Relaxed surfaces of CsLiUSe3 (Cmcm)

Miller indices refer to the conventional cell with roughly a = 4.2 Å, b = 15.7 Å, c = 10.8 Å. A slab's termination, or an adsorbate's site, needn't be the most stable one. Unless it was free, the lattice is the bulk crystal's, which may come from another functional.

A (011) slab (12 Cs, 12 Li, 36 Se and 12 U atoms), relaxed in r2SCAN+rVV10:
72
Lattice="8.5494 0 0 -4.2822 18.8174 0 0 0 30.4822" pbc="T T F"
Li -0.002 8.354 8.242
Li 4.272 8.354 8.242
Se 2.135 7.319 8.97
Se 6.41 7.319 8.97
Se -0.004 10.625 9.39
Se 4.271 10.625 9.39
Se 2.138 1.762 10.094
Se 6.413 1.762 10.094
Cs -0.001 4.954 10.662
Cs 4.274 4.954 10.662
U 0.001 0.031 10.825
U 4.276 0.031 10.825
U 2.134 9.387 10.752
U 6.408 9.387 10.752
Cs -0.005 13.981 10.961
Cs 4.27 13.981 10.961
Se -2.144 17.005 11.037
Se 2.131 17.005 11.037
Se -0.003 8.248 12.28
Se 4.271 8.248 12.28
Li 2.138 2.103 12.615
Li 6.413 2.103 12.615
Se -2.142 11.607 12.587
Se 2.133 11.607 12.587
Li -0.004 10.515 13.35
Li 4.27 10.515 13.35
Se 0.001 0.956 13.423
Se 4.276 0.956 13.423
Se 2.137 4.371 13.726
Se 6.412 4.371 13.726
Se -0.001 14.432 14.616
Se 4.274 14.432 14.616
U 0 3.219 15.241
U 4.275 3.219 15.241
U -2.141 12.628 15.241
U 2.134 12.628 15.241
Cs -2.142 17.431 15.167
Cs 2.133 17.431 15.167
Cs 2.134 7.825 15.315
Cs 6.409 7.825 15.315
Se -0.006 10.823 15.867
Se 4.268 10.823 15.867
Se 2.137 2.067 16.757
Se 6.412 2.067 16.757
Se -0.001 5.483 17.06
Se 4.274 5.483 17.06
Li -0.003 14.741 17.133
Li 4.272 14.741 17.133
Li 2.137 4.335 17.867
Li 6.412 4.335 17.867
Se -2.141 13.648 17.896
Se 2.134 13.648 17.896
Se -0.004 17.008 18.202
Se 4.271 17.008 18.202
Se 2.136 8.251 19.445
Se 6.411 8.251 19.445
Cs -0.003 11.275 19.522
Cs 4.272 11.275 19.522
U -0.001 6.407 19.657
U 4.274 6.407 19.657
U -2.141 15.868 19.731
U 2.133 15.868 19.731
Cs 0.001 1.484 19.82
Cs 4.276 1.484 19.82
Se 2.137 4.677 20.389
Se 6.411 4.677 20.389
Se -0.004 14.631 21.092
Se 4.271 14.631 21.092
Se -2.143 17.936 21.512
Se 2.132 17.936 21.512
Li -0.005 16.902 22.24
Li 4.269 16.902 22.24

A (130) slab (8 Cs, 8 Li, 24 Se and 8 U atoms), relaxed in r2SCAN+rVV10:
48
Lattice="9.965 0 0 0 11.0069 0 0 0 28.708" pbc="T T F"
Li 3.645 8.255 8.368
Cs 9.676 8.255 8.754
Se 6.057 8.255 8.926
Se 2.824 6.044 9.039
Se 2.824 10.466 9.039
U 5.394 5.545 9.647
U 5.394 10.965 9.647
Se 4.962 2.752 9.696
Cs 1.289 2.752 9.839
Se 8.173 0.461 9.93
Se 8.173 5.043 9.93
Li 7.334 2.752 10.589
Li 6.409 8.255 11.486
Cs 2.44 8.255 12.043
Se 8.806 8.255 12.261
Se 5.45 6.07 12.366
Se 5.45 10.44 12.366
U 8.246 5.506 12.741
U 8.246 11.004 12.741
Se 1.039 0.536 13.168
Se 7.675 2.752 13.156
Se 1.039 4.967 13.168
Cs 4.041 2.752 13.311
Li 0.124 2.752 13.929
Li 9.155 8.255 14.778
Cs 5.237 8.255 15.396
Se 8.239 6.04 15.539
Se 8.239 10.471 15.539
Se 1.603 8.255 15.551
U 1.032 0.003 15.966
U 1.032 5.501 15.966
Se 3.828 0.567 16.342
Se 3.828 4.937 16.342
Se 0.472 2.752 16.446
Cs 6.838 2.752 16.664
Li 2.869 2.752 17.222
Li 1.943 8.255 18.119
Se 1.105 5.964 18.777
Se 1.105 10.546 18.777
Cs 7.988 8.255 18.868
Se 4.315 8.255 19.011
U 3.884 0.042 19.06
U 3.884 5.462 19.06
Se 6.454 0.54 19.669
Se 6.454 4.964 19.669
Se 3.22 2.752 19.781
Cs 9.567 2.752 19.954
Li 5.633 2.752 20.338

A (010) slab (8 Cs, 8 Li, 24 Se and 8 U atoms), relaxed in r2SCAN+rVV10:
48
Lattice="8.5494 0 0 0 11.0069 0 0 0 31.3346" pbc="T T F"
Cs 4.259 8.255 8.504
Cs 8.534 8.255 8.504
Se 0.001 0.409 10.026
Se 4.276 0.409 10.026
Se 0.001 5.095 10.026
Se 4.276 5.095 10.026
Li 0.012 2.752 10.975
Li 4.287 2.752 10.975
Se 2.124 8.255 11.17
Se 6.398 8.255 11.17
U 2.134 0.013 11.863
U 6.409 0.013 11.863
U 2.134 5.49 11.863
U 6.409 5.49 11.863
Se 2.154 2.752 12.507
Se 6.428 2.752 12.507
Li 4.263 8.255 12.538
Li 8.538 8.255 12.538
Se 4.272 6.02 13.689
Se 8.547 6.02 13.689
Se 4.272 10.49 13.689
Se 8.547 10.49 13.689
Cs 0.017 2.752 15.463
Cs 4.292 2.752 15.463
Cs 2.131 8.255 15.871
Cs 6.406 8.255 15.871
Se 2.151 0.516 17.645
Se 6.426 0.516 17.645
Se 2.151 4.987 17.645
Se 6.426 4.987 17.645
Li 2.16 2.752 18.796
Li 6.435 2.752 18.796
Se 4.27 8.255 18.828
Se 8.544 8.255 18.828
U 0.014 5.517 19.472
U 4.289 5.517 19.472
U 0.014 10.994 19.472
U 4.289 10.994 19.472
Se 0.025 2.752 20.165
Se 4.3 2.752 20.165
Li 2.137 8.255 20.359
Li 6.411 8.255 20.359
Se 2.148 5.912 21.308
Se 6.422 5.912 21.308
Se 2.148 10.598 21.308
Se 6.422 10.598 21.308
Cs 2.164 2.752 22.831
Cs 6.439 2.752 22.831

A (043) slab (16 Cs, 16 Li, 48 Se and 16 U atoms), relaxed in r2SCAN+rVV10 with the first 38 atoms held:
96
Lattice="8.5494 0 0 2.1261 31.7605 0 0 0 29.1235" pbc="T T F"
Cs 2.126 8.361 12.685
Cs 6.4 8.361 12.685
Se 4.267 11.454 12.791
Se 8.542 11.454 12.791
Li 2.12 23.914 12.999
Li 6.394 23.914 12.999
U 4.275 3.815 13.239
U 8.549 3.815 13.239
Li 4.281 15.475 13.479
Li 8.556 15.475 13.479
Se 2.134 27.936 13.688
Se 6.408 27.936 13.688
Cs 4.275 31.028 13.794
Cs 8.55 31.028 13.794
Se 4.275 17.884 14.244
Se 8.549 17.884 14.244
Se 2.146 14.501 14.416
Se 6.42 14.501 14.416
U 4.267 26.26 14.562
U 8.542 26.26 14.562
Se 4.263 6.258 14.708
Se 8.537 6.258 14.708
Se 2.133 2.875 14.88
Se 6.408 2.875 14.88
Cs 4.259 21.491 15.33
Cs 8.534 21.491 15.33
Se 2.126 24.584 15.436
Se 6.401 24.584 15.436
Li 2.127 5.284 15.644
Li 6.402 5.284 15.644
U 2.134 16.944 15.884
U 6.408 16.944 15.884
Li 2.14 28.605 16.124
Li 6.415 28.605 16.124
Se 2.141 9.305 16.332
Se 6.416 9.305 16.332
Cs 4.283 12.398 16.439
Cs 8.557 12.398 16.439
Li 2.105 21.008 8.223
Li 6.379 21.008 8.223
Se 2.106 23.442 9.024
Se 6.38 23.442 9.024
Se 4.238 20.065 9.062
Se 8.513 20.065 9.062
Cs 2.131 26.751 10.185
Cs 6.405 26.751 10.185
U 4.261 22.361 10.565
U 8.535 22.361 10.565
Li 2.139 2.401 10.959
Li 6.413 2.401 10.959
Se 4.27 14.735 11.017
Se 8.545 14.735 11.017
Cs 2.115 18.02 11.09
Cs 6.39 18.02 11.09
Se 2.137 4.843 11.699
Se 6.412 4.843 11.699
Se 4.276 1.47 11.779
Se 8.551 1.47 11.779
U 2.132 13.155 12.027
U 6.407 13.155 12.027
Se 4.264 24.895 12.094
Se 8.539 24.895 12.094
Se 2.122 21.505 12.291
Se 6.396 21.505 12.291
Se 2.132 31.01 16.846
Se 6.407 31.01 16.846
Se 4.273 27.644 17.031
Se 8.548 27.644 17.031
U 4.275 7.602 17.088
U 8.549 7.602 17.088
Se 4.274 15.952 17.445
Se 8.549 15.952 17.445
Se 2.146 19.363 17.426
Se 6.42 19.363 17.426
Cs 4.277 2.758 17.966
Cs 8.552 2.758 17.966
Se 2.137 6.033 18.107
Se 6.411 6.033 18.107
Li 4.282 18.257 18.545
Li 8.557 18.257 18.545
U 4.269 30.123 18.531
U 8.544 30.123 18.531
Cs 2.134 25.577 18.992
Cs 6.409 25.577 18.992
Se 4.279 22.587 19.141
Se 8.553 22.587 19.141
U 2.142 20.832 19.747
U 6.416 20.832 19.747
Se 2.145 0.666 19.989
Se 6.42 0.666 19.989
Se 2.135 29.095 20.058
Se 6.409 29.095 20.058
Se 4.279 19.41 20.846
Se 8.554 19.41 20.846
Li 2.134 31.512 20.864
Li 6.408 31.512 20.864

A (023) slab (16 Cs, 16 Li, 48 Se and 16 U atoms), relaxed in r2SCAN+rVV10 with the first 38 atoms held:
96
Lattice="8.5494 0 0 2.1261 25.4022 0 0 0 30.3081" pbc="T T F"
U 0 0 12.587
U 4.275 0 12.587
Se 4.26 23.537 12.894
Se 8.534 23.537 12.894
Se 4.275 10.667 12.975
Se 8.549 10.667 12.975
Se 4.255 18.002 13.091
Se 8.53 18.002 13.091
Cs 4.283 4.77 13.347
Cs 8.557 4.77 13.347
Li 2.12 16.785 13.677
Li 6.394 16.785 13.677
U 2.134 9.262 14.24
U 6.408 9.262 14.24
Li 2.147 1.74 14.803
Li 6.422 1.74 14.803
Cs 4.259 13.755 15.133
Cs 8.534 13.755 15.133
Se 4.287 0.523 15.389
Se 8.561 0.523 15.389
Se 4.267 7.858 15.505
Se 8.542 7.858 15.505
Se 2.134 20.39 15.586
Se 6.408 20.39 15.586
U 4.267 18.525 15.893
U 8.542 18.525 15.893
Se 2.126 16.66 16.2
Se 6.401 16.66 16.2
Se 2.141 3.789 16.282
Se 6.416 3.789 16.282
Se 2.122 11.124 16.398
Se 6.396 11.124 16.398
Cs 4.275 23.294 16.653
Cs 8.55 23.294 16.653
Li 4.261 9.907 16.983
Li 8.536 9.907 16.983
U 4.275 2.385 17.547
U 8.549 2.385 17.547
Li 2.125 15.576 8.256
Li 6.4 15.576 8.256
Cs 2.144 2.203 8.839
Cs 6.419 2.203 8.839
Se 4.263 14.429 8.783
Se 8.538 14.429 8.783
Se 4.276 8.831 8.911
Se 8.55 8.831 8.911
Se 4.277 5.137 9.144
Se 8.551 5.137 9.144
U 2.139 6.992 9.296
U 6.413 6.992 9.296
Se 2.122 17.609 9.787
Se 6.397 17.609 9.787
Se 2.136 24.926 9.827
Se 6.41 24.926 9.827
Cs 2.131 11.815 10.054
Cs 6.406 11.815 10.054
Li 4.271 23.929 10.371
Li 8.546 23.929 10.371
U 4.259 16.144 10.905
U 8.534 16.144 10.905
Li 4.275 8.656 11.453
Li 8.549 8.656 11.453
Se 2.138 7.379 12.025
Se 6.413 7.379 12.025
Cs 2.124 20.635 11.964
Cs 6.399 20.635 11.964
Se 2.122 14.751 12.217
Se 6.396 14.751 12.217
Se 2.14 1.907 12.325
Se 6.415 1.907 12.325
Li 2.132 20.269 18.136
Li 6.407 20.269 18.136
Cs 2.133 6.752 18.43
Cs 6.408 6.752 18.43
Se 2.139 0.965 18.681
Se 6.414 0.965 18.681
Se 4.269 19.01 18.72
Se 8.544 19.01 18.72
U 2.125 11.606 19.124
U 6.4 11.606 19.124
Se 4.263 13.47 19.227
Se 8.538 13.47 19.227
Se 4.263 9.772 19.533
Se 8.537 9.772 19.533
Se 4.275 4.12 19.651
Se 8.55 4.12 19.651
Se 2.133 22.268 19.706
Se 6.408 22.268 19.706
Cs 2.13 16.39 19.91
Cs 6.405 16.39 19.91
Li 2.138 2.982 20.208
Li 6.412 2.982 20.208
U 4.27 20.782 20.841
U 8.545 20.782 20.841
Se 2.133 19.567 22.136
Se 6.408 19.567 22.136

A (012) slab (20 Cs, 20 Li, 60 Se and 20 U atoms), relaxed in r2SCAN+rVV10:
120
Lattice="8.5494 0 0 -0.015 32.4487 0 0 0 29.2185" pbc="T T F"
Se 2.127 17.716 8.282
Se 6.402 17.716 8.282
Cs 4.254 27.904 8.449
Cs 8.529 27.904 8.449
Se 2.115 25.14 9.124
Se 6.389 25.14 9.124
Se 2.12 30.77 9.106
Se 6.395 30.77 9.106
Se 2.136 2.014 9.271
Se 6.411 2.014 9.271
Li 4.265 8.751 9.353
Li 8.54 8.751 9.353
U 4.264 16.375 9.449
U 8.539 16.375 9.449
U 4.273 0.146 9.456
U 8.548 0.146 9.456
Li 4.254 24.071 9.532
Li 8.528 24.071 9.532
Se 2.129 7.566 9.788
Se 6.403 7.566 9.788
Se 2.127 14.772 10.412
Se 6.402 14.772 10.412
Cs 4.27 4.841 10.745
Cs 8.544 4.841 10.745
Cs 2.12 20.618 10.869
Cs 6.395 20.618 10.869
Se 4.266 10.595 11.076
Se 8.54 10.595 11.076
Se 4.263 17.911 11.744
Se 8.538 17.911 11.744
Li 2.137 1.567 11.779
Li 6.412 1.567 11.779
U 2.129 25.281 11.912
U 6.404 25.281 11.912
Se -0.007 27.195 11.896
Se 4.268 27.195 11.896
Se 4.255 23.363 11.981
Se 8.529 23.363 11.981
U 2.127 9.069 12.064
U 6.401 9.069 12.064
Se 0 0.232 12.21
Se 4.275 0.232 12.21
Li 2.126 16.588 12.183
Li 6.401 16.588 12.183
Se 4.265 7.551 13.204
Se 8.539 7.551 13.204
Cs 2.129 29.919 13.228
Cs 6.404 29.919 13.228
Cs 4.265 13.404 13.365
Cs 8.54 13.404 13.365
Se 2.137 3.413 13.502
Se 6.412 3.413 13.502
Se 2.128 10.695 14.43
Se 6.403 10.695 14.43
Li -0.005 26.737 14.362
Li 4.27 26.737 14.362
Se 2.13 19.999 14.533
Se 6.405 19.999 14.533
U 0 1.867 14.609
U 4.275 1.867 14.609
U -0.008 18.091 14.609
U 4.267 18.091 14.609
Se 2.13 16.183 14.686
Se 6.404 16.183 14.686
Se 2.132 25.487 14.788
Se 6.406 25.487 14.788
Li 4.265 9.446 14.856
Li 8.539 9.446 14.856
Se 2.138 0.321 15.717
Se 6.412 0.321 15.717
Cs -0.006 22.778 15.854
Cs 4.269 22.778 15.854
Cs 2.13 6.263 15.991
Cs 6.405 6.263 15.991
Se -0.005 28.632 16.014
Se 4.27 28.632 16.014
Se 0 3.501 17.008
Se 4.274 3.501 17.008
Li 2.133 19.594 17.036
Li 6.408 19.594 17.036
Se 0.005 12.819 17.238
Se 4.28 12.819 17.238
U 2.133 27.113 17.155
U 6.408 27.113 17.155
Se 4.266 8.987 17.322
Se 8.541 8.987 17.322
U 2.131 10.901 17.306
U 6.405 10.901 17.306
Li 2.138 2.166 17.439
Li 6.413 2.166 17.439
Se -0.003 18.272 17.475
Se 4.271 18.272 17.475
Se -0.006 25.587 18.143
Se 4.269 25.587 18.143
Cs 2.139 15.565 18.35
Cs 6.414 15.565 18.35
Cs -0.01 31.342 18.473
Cs 4.265 31.342 18.473
Se 2.133 21.411 18.807
Se 6.407 21.411 18.807
Se 2.131 28.616 19.431
Se 6.406 28.616 19.431
Li 0.006 12.112 19.687
Li 4.281 12.112 19.687
U 0.001 3.588 19.763
U 4.276 3.588 19.763
U -0.005 19.807 19.769
U 4.27 19.807 19.769
Se 2.139 1.719 19.948
Se 6.413 1.719 19.948
Li -0.006 27.431 19.866
Li 4.269 27.431 19.866
Se 2.139 5.413 20.112
Se 6.414 5.413 20.112
Se 2.145 11.042 20.095
Se 6.42 11.042 20.095
Cs 0.006 8.278 20.769
Cs 4.281 8.278 20.769
Se 2.133 18.467 20.936
Se 6.407 18.467 20.936

A (061) slab (20 Cs, 20 Li, 60 Se and 20 U atoms), relaxed in r2SCAN+rVV10 with the first 70 atoms held:
120
Lattice="8.5494 0 0 -2.1411 33.891 0 0 0 32.1898" pbc="T T F"
Li 0.014 1.1 12.405
Li 4.288 1.1 12.405
Se 2.133 26.92 13.025
Se 6.408 26.92 13.025
Cs -0.008 17.874 13.147
Cs 4.267 17.874 13.147
Se 0.008 9.932 13.208
Se 4.282 9.932 13.208
Se 2.129 6.492 13.512
Se 6.404 6.492 13.512
U 2.141 3.644 13.616
U 6.416 3.644 13.616
Se 2.153 0.795 13.721
Se 6.428 0.795 13.721
Se 2.133 31.247 14.025
Se 6.408 31.247 14.025
Cs 2.149 23.305 14.086
Cs 6.424 23.305 14.086
Se 0.008 14.259 14.208
Se 4.282 14.259 14.208
Li -0.006 6.188 14.828
Li 4.268 6.188 14.828
U 2.141 9.006 14.856
U 6.416 9.006 14.856
Li 0.014 11.824 14.883
Li 4.288 11.824 14.883
Se 0 3.753 15.503
Se 4.275 3.753 15.503
Cs -0.008 28.598 15.625
Cs 4.267 28.598 15.625
Se 0.008 20.656 15.686
Se 4.282 20.656 15.686
Se 2.129 17.216 15.99
Se 6.404 17.216 15.99
U 2.141 14.368 16.095
U 6.416 14.368 16.095
Se 2.153 11.52 16.199
Se 6.428 11.52 16.199
Se 0 8.08 16.503
Se 4.275 8.08 16.503
Cs 0.015 0.138 16.565
Cs 4.29 0.138 16.565
Se 0.008 24.983 16.686
Se 4.282 24.983 16.686
Li -0.006 16.912 17.307
Li 4.268 16.912 17.307
U 2.141 19.73 17.334
U 6.416 19.73 17.334
Li 0.014 22.548 17.362
Li 4.288 22.548 17.362
Se 0 14.477 17.982
Se 4.275 14.477 17.982
Cs 2.133 5.431 18.104
Cs 6.408 5.431 18.104
Se 0.008 31.381 18.165
Se 4.282 31.381 18.165
Se 2.129 27.941 18.469
Se 6.404 27.941 18.469
U 2.141 25.092 18.573
U 6.416 25.092 18.573
Se 2.153 22.244 18.678
Se 6.428 22.244 18.678
Cs 0.015 10.862 19.043
Cs 4.29 10.862 19.043
Se 0 18.804 18.982
Se 4.275 18.804 18.982
Se 2.149 1.816 19.165
Se 6.423 1.816 19.165
Li -0.006 27.637 19.785
Li 4.268 27.637 19.785
Cs 2.124 30.149 8.512
Cs 6.399 30.149 8.512
Se 2.147 26.665 9.255
Se 6.421 26.665 9.255
Li 2.149 24.231 10.022
Li 6.424 24.231 10.022
Se 2.137 33.016 10.721
Se 6.412 33.016 10.721
Cs -0.01 7.118 10.949
Cs 4.265 7.118 10.949
U -0.005 26.657 11.143
U 4.269 26.657 11.143
Se -0.01 29.597 11.087
Se 4.264 29.597 11.087
Se 0.015 23.862 11.22
Se 4.289 23.862 11.22
Se 0.006 3.621 11.76
Se 4.28 3.621 11.76
Li 2.128 29.315 12.385
Li 6.402 29.315 12.385
U -0.002 32.154 12.366
U 4.272 32.154 12.366
U 2.146 30.436 19.797
U 6.421 30.436 19.797
Li 0.016 33.276 19.801
Li 4.291 33.276 19.801
Se 0.001 25.12 20.432
Se 4.276 25.12 20.432
Se 2.134 8.436 20.77
Se 6.409 8.436 20.77
Se -0.004 4.811 21.043
Se 4.271 4.811 21.043
U 0.013 1.944 21.055
U 4.287 1.944 21.055
Se 2.155 32.99 21.125
Se 6.43 32.99 21.125
Cs 0.014 21.604 21.251
Cs 4.288 21.604 21.251
Se 0.005 29.599 21.461
Se 4.279 29.599 21.461
U -0.006 7.288 22.222
U 4.269 7.288 22.222
Li 2.135 4.478 22.589
Li 6.41 4.478 22.589
Se 2.146 1.955 22.925
Se 6.421 1.955 22.925
Cs 0.02 32.357 23.709
Cs 4.295 32.357 23.709
Se 2.132 6.682 23.921
Se 6.407 6.682 23.921

A (041) slab (12 Cs, 12 Li, 36 Se and 12 U atoms), relaxed in r2SCAN+rVV10 with the first 34 atoms held:
72
Lattice="8.5494 0 0 -2.1411 23.299 0 0 0 29.4911" pbc="T T F"
Se 0.008 2.792 12.466
Se 4.282 2.792 12.466
Se 2.133 15.508 12.636
Se 6.408 15.508 12.636
U 0 20.8 12.551
U 4.275 20.8 12.551
Li 0.014 0.3 12.878
Li 4.288 0.3 12.878
Cs 2.149 11.8 13.307
Cs 6.424 11.8 13.307
Se 2.133 19.703 14.091
Se 6.408 19.703 14.091
Se 0.012 23.156 14.154
Se 4.287 23.156 14.154
U 2.141 2.7 14.354
U 6.416 2.7 14.354
Se 2.129 5.544 14.553
Se 6.404 5.544 14.553
Se 0.008 8.996 14.616
Se 4.282 8.996 14.616
Cs -0.008 16.899 15.4
Cs 4.267 16.899 15.4
Li -0.006 5.101 15.829
Li 4.268 5.101 15.829
Se 0.008 13.192 16.071
Se 4.282 13.192 16.071
Se 0 2.608 16.241
Se 4.275 2.608 16.241
U 2.141 7.9 16.156
U 6.416 7.9 16.156
Li 0.014 10.699 16.483
Li 4.288 10.699 16.483
Cs 2.149 22.2 16.912
Cs 6.424 22.2 16.912
Cs 2.123 19.22 8.494
Cs 6.398 19.22 8.494
Se 2.145 15.669 8.863
Se 6.42 15.669 8.863
Li 2.149 13.161 9.369
Li 6.424 13.161 9.369
Se 0.015 12.681 10.53
Se 4.289 12.681 10.53
U -0.006 15.461 10.734
U 4.268 15.461 10.734
Se -0.012 18.392 11
Se 4.263 18.392 11
Se 2.14 21.822 11.003
Se 6.414 21.822 11.003
Cs -0.005 6.331 12.001
Cs 4.27 6.331 12.001
Li 2.127 17.962 12.25
Li 6.402 17.962 12.25
Se 0.003 6.888 17.7
Se 4.278 6.888 17.7
Se 2.154 10.276 17.745
Se 6.428 10.276 17.745
U 2.146 13.134 17.963
U 6.421 13.134 17.963
Se 2.127 15.974 18.275
Se 6.402 15.974 18.275
Se -0.004 19.621 18.43
Se 4.271 19.621 18.43
U 2.132 18.307 19.728
U 6.407 18.307 19.728
Se 0.003 12.925 19.819
Se 4.278 12.925 19.819
Li -0.007 15.477 19.766
Li 4.267 15.477 19.766
Cs 0.018 9.374 20.261
Cs 4.293 9.374 20.261
Se -0.005 17.504 21.343
Se 4.269 17.504 21.343

A (021) slab (8 Cs, 8 Li, 24 Se and 8 U atoms), relaxed in r2SCAN+rVV10 with the first 18 atoms held:
48
Lattice="8.5494 0 0 -2.1411 13.3936 0 0 0 29.0423" pbc="T T F"
Se 2.141 10.516 12.205
Se 6.416 10.516 12.205
Li 2.127 6.438 12.325
Li 6.402 6.438 12.325
U 0 9.046 13.393
U 4.275 9.046 13.393
Li 2.147 11.653 14.461
Li 6.422 11.653 14.461
Se 2.133 7.575 14.581
Se 6.408 7.575 14.581
Se 0.008 0.772 14.735
Se 4.282 0.772 14.735
Cs -0.008 4.522 15.087
Cs 4.267 4.522 15.087
Se 0.012 10.883 15.572
Se 4.287 10.883 15.572
U 2.141 0.175 16.529
U 6.416 0.175 16.529
Li 2.157 2.627 8.24
Li 6.432 2.627 8.24
Se 2.151 5.17 8.499
Se 6.426 5.17 8.499
Cs 2.134 8.675 9.013
Cs 6.409 8.675 9.013
Se 0.023 1.848 9.228
Se 4.297 1.848 9.228
U 0 4.427 10.229
U 4.274 4.427 10.229
Se -0.004 7.215 11.238
Se 4.271 7.215 11.238
Cs 2.153 0.337 11.724
Cs 6.428 0.337 11.724
Se 2.14 3.94 12.088
Se 6.415 3.94 12.088
Se 2.125 2.862 17.552
Se 6.4 2.862 17.552
Cs 2.14 9.24 17.904
Cs 6.415 9.24 17.904
Se 2.134 12.922 18.255
Se 6.409 12.922 18.255
Se -0.007 6.351 18.588
Se 4.268 6.351 18.588
Li -0.01 1.998 18.87
Li 4.265 1.998 18.87
U 2.129 4.754 19.54
U 6.403 4.754 19.54
Se -0.008 3.583 20.898
Se 4.266 3.583 20.898
